Relaxed surfaces of O5Tc2F2SrK2 (P4/nmm)

Miller indices refer to the conventional cell with roughly a = 3.9 Å, c = 21.2 Å. A slab's termination, or an adsorbate's site, needn't be the most stable one. Unless it was free, the lattice is the bulk crystal's, which may come from another functional.

A (001) slab (8 F, 8 K, 20 O, 4 Sr and 8 Tc atoms), relaxed in r2SCAN:
48
Lattice="5.5593 0 0 0 5.5585 0 0 0 34.3132" pbc="T T F"
F 4.169 0 7.786
F 1.39 2.779 7.786
K 1.39 0 7.944
K 4.169 2.779 7.944
Tc 4.169 0 9.824
O 0 1.39 9.832
O 2.78 1.39 9.832
Tc 1.39 2.779 9.824
O 0 4.169 9.832
O 2.78 4.169 9.832
K 1.39 0 11.866
F 4.169 0 11.909
F 1.39 2.779 11.909
K 4.169 2.779 11.866
Tc 4.169 0 14.103
O 0 1.39 14.068
O 2.78 1.39 14.068
Tc 1.39 2.779 14.103
O 0 4.169 14.068
O 2.78 4.169 14.068
Sr 1.39 0 15.785
Sr 4.169 2.779 15.785
O 4.169 0 16.063
O 1.39 2.779 16.063
O 1.39 0 18.25
O 4.169 2.779 18.25
Sr 4.169 0 18.528
Sr 1.39 2.779 18.528
Tc 1.39 0 20.21
O 0 1.39 20.245
O 2.78 1.39 20.245
Tc 4.169 2.779 20.21
O 0 4.169 20.245
O 2.78 4.169 20.245
F 1.39 0 22.404
K 4.169 0 22.447
K 1.39 2.779 22.447
F 4.169 2.779 22.404
Tc 1.39 0 24.489
O 0 1.39 24.481
O 2.78 1.39 24.481
Tc 4.169 2.779 24.489
O 0 4.169 24.481
O 2.78 4.169 24.481
K 4.169 0 26.369
K 1.39 2.779 26.369
F 1.39 0 26.527
F 4.169 2.779 26.527
